Relaxed structures: P63/mmc Dy(0001) on P63/mmc La(0001)

13 cells of Dy(0001) on 12 of La(0001), with [2-750] along [1-100]; the film is strained by −0.5% and −0.5% in the plane and +0.4% along its normal. The learned potential PET-MAD placed the film on the substrate, for up to three pairs of terminations. DFT then relaxed up to 6 Å on each side of the interface, with the rest of the substrate held and the rest of the film rigid, and the same atoms of each slab alone.

The interface (Dy65La48), relaxed in r2SCAN+rVV10:
113
Lattice="0 12.9913 0 -11.2508 -6.4957 0 0 0 38.4" pbc="T T F"
La -11.247 -4.337 7.677
La -9.372 -1.089 7.677
La -5.621 -1.089 7.677
La -11.247 2.159 7.677
La -7.496 2.159 7.677
La -3.746 2.159 7.677
La -9.372 5.407 7.677
La -5.621 5.407 7.677
La -1.871 5.407 7.677
La -7.496 8.655 7.677
La -3.746 8.655 7.677
La -1.871 11.903 7.677
La -9.364 -3.259 10.446
La -11.239 -0.012 10.446
La -7.489 -0.012 10.446
La -3.738 -0.012 10.446
La -9.364 3.236 10.446
La -5.613 3.236 10.446
La -1.863 3.236 10.446
La -11.239 6.484 10.446
La -7.489 6.484 10.446
La -3.738 6.484 10.446
La -5.613 9.732 10.446
La -1.863 9.732 10.446
La -9.438 -5.338 13.484
La -3.828 -2.17 13.545
La -7.536 -2.127 13.477
La -9.453 1.044 13.499
La -5.654 1.11 13.504
La -1.927 1.089 13.549
La -7.548 4.299 13.495
La -3.771 4.381 13.504
La -0.034 4.378 13.459
La -5.73 7.587 13.491
La -1.924 7.614 13.538
La -0.011 10.876 13.507
La -5.479 3.2 16.347
La -9.362 -3.208 16.376
La -7.353 -0.024 16.39
La -9.389 3.127 16.416
La -1.767 3.236 16.372
La -7.608 6.366 16.377
La -3.783 6.639 16.391
La -5.632 9.627 16.393
La -1.779 9.838 16.449
La -3.617 -0.084 16.489
La -11.157 6.386 16.517
La -0.036 6.498 16.485
Dy -7.636 -2.516 19.414
Dy -4.085 9.364 19.44
Dy -10.251 -4.963 19.454
Dy -11.088 -1.658 19.469
Dy -5.192 -0.088 19.501
Dy -8.6 0.957 19.451
Dy -2.61 2.359 19.484
Dy -9.37 4.618 19.46
Dy -3.207 5.815 19.513
Dy -6.672 7.033 19.484
Dy -0.641 8.457 19.454
Dy -1.641 11.946 19.466
Dy -6.023 3.475 19.565
Dy -8.228 -4.518 22.218
Dy -5.624 -2.079 22.219
Dy -9.087 -1.048 22.219
Dy -3.078 0.432 22.228
Dy -9.934 2.505 22.208
Dy -0.481 2.946 22.227
Dy -7.363 5.012 22.249
Dy -10.841 5.989 22.211
Dy -1.262 6.455 22.23
Dy -4.712 7.433 22.233
Dy -2.147 9.944 22.217
Dy -6.528 1.46 22.252
Dy -3.923 3.935 22.253
Dy -10.248 -5.049 25.014
Dy -7.652 -2.551 25.014
Dy -11.113 -1.552 25.014
Dy -5.055 -0.053 25.014
Dy -8.517 0.947 25.014
Dy -2.459 2.446 25.014
Dy -5.921 3.445 25.014
Dy -9.382 4.444 25.014
Dy -3.324 5.943 25.014
Dy -6.786 6.943 25.014
Dy -0.728 8.442 25.014
Dy -4.19 9.441 25.014
Dy -1.593 11.939 25.014
Dy -8.226 -4.551 27.884
Dy -5.63 -2.052 27.884
Dy -9.092 -1.053 27.884
Dy -3.034 0.446 27.884
Dy -6.496 1.445 27.884
Dy -9.957 2.445 27.884
Dy -0.438 2.944 27.884
Dy -3.899 3.944 27.884
Dy -7.361 4.943 27.884
Dy -10.823 5.942 27.884
Dy -1.303 6.442 27.884
Dy -4.765 7.441 27.884
Dy -2.168 9.94 27.884
Dy -10.247 -5.061 30.638
Dy -7.65 -2.563 30.638
Dy -11.112 -1.563 30.638
Dy -5.054 -0.064 30.638
Dy -8.516 0.935 30.638
Dy -2.458 2.434 30.638
Dy -5.919 3.433 30.638
Dy -9.381 4.433 30.638
Dy -3.323 5.932 30.638
Dy -6.785 6.931 30.638
Dy -0.727 8.43 30.638
Dy -4.189 9.429 30.638
Dy -1.592 11.928 30.638

The strained slab of P63/mmc Dy(0001) alone (Dy65), relaxed in r2SCAN+rVV10:
65
Lattice="0 12.9913 0 -11.2508 -6.4957 0 0 0 25.6" pbc="T T F"
Dy -10.166 -5.11 7.254
Dy -7.57 -2.612 7.25
Dy -11.032 -1.612 7.253
Dy -4.974 -0.113 7.252
Dy -8.435 0.886 7.252
Dy -2.377 2.385 7.252
Dy -5.839 3.384 7.253
Dy -9.301 4.384 7.25
Dy -3.243 5.883 7.252
Dy -6.705 6.882 7.252
Dy -0.647 8.381 7.251
Dy -4.108 9.38 7.253
Dy -1.512 11.878 7.251
Dy -8.148 -4.601 9.983
Dy -5.551 -2.103 9.983
Dy -9.013 -1.103 9.983
Dy -2.955 0.395 9.983
Dy -6.417 1.394 9.983
Dy -9.878 2.394 9.982
Dy -0.358 2.893 9.983
Dy -3.82 3.893 9.983
Dy -7.282 4.892 9.983
Dy -10.744 5.891 9.983
Dy -1.224 6.391 9.983
Dy -4.686 7.39 9.983
Dy -2.089 9.889 9.983
Dy -10.164 -5.105 12.806
Dy -7.568 -2.606 12.806
Dy -11.03 -1.607 12.806
Dy -4.971 -0.108 12.806
Dy -8.433 0.891 12.806
Dy -2.375 2.39 12.806
Dy -5.837 3.39 12.806
Dy -9.299 4.389 12.806
Dy -3.241 5.888 12.806
Dy -6.702 6.887 12.806
Dy -0.644 8.386 12.806
Dy -4.106 9.386 12.806
Dy -1.51 11.884 12.806
Dy -8.143 -4.606 15.676
Dy -5.546 -2.108 15.676
Dy -9.008 -1.108 15.676
Dy -2.95 0.391 15.676
Dy -6.412 1.39 15.676
Dy -9.874 2.389 15.676
Dy -0.354 2.889 15.676
Dy -3.816 3.888 15.676
Dy -7.277 4.888 15.676
Dy -10.739 5.887 15.676
Dy -1.219 6.387 15.676
Dy -4.681 7.386 15.676
Dy -2.085 9.884 15.676
Dy -10.163 -5.116 18.43
Dy -7.567 -2.618 18.43
Dy -11.028 -1.619 18.43
Dy -4.97 -0.12 18.43
Dy -8.432 0.88 18.43
Dy -2.374 2.379 18.43
Dy -5.836 3.378 18.43
Dy -9.297 4.377 18.43
Dy -3.239 5.876 18.43
Dy -6.701 6.876 18.43
Dy -0.643 8.375 18.43
Dy -4.105 9.374 18.43
Dy -1.508 11.872 18.43
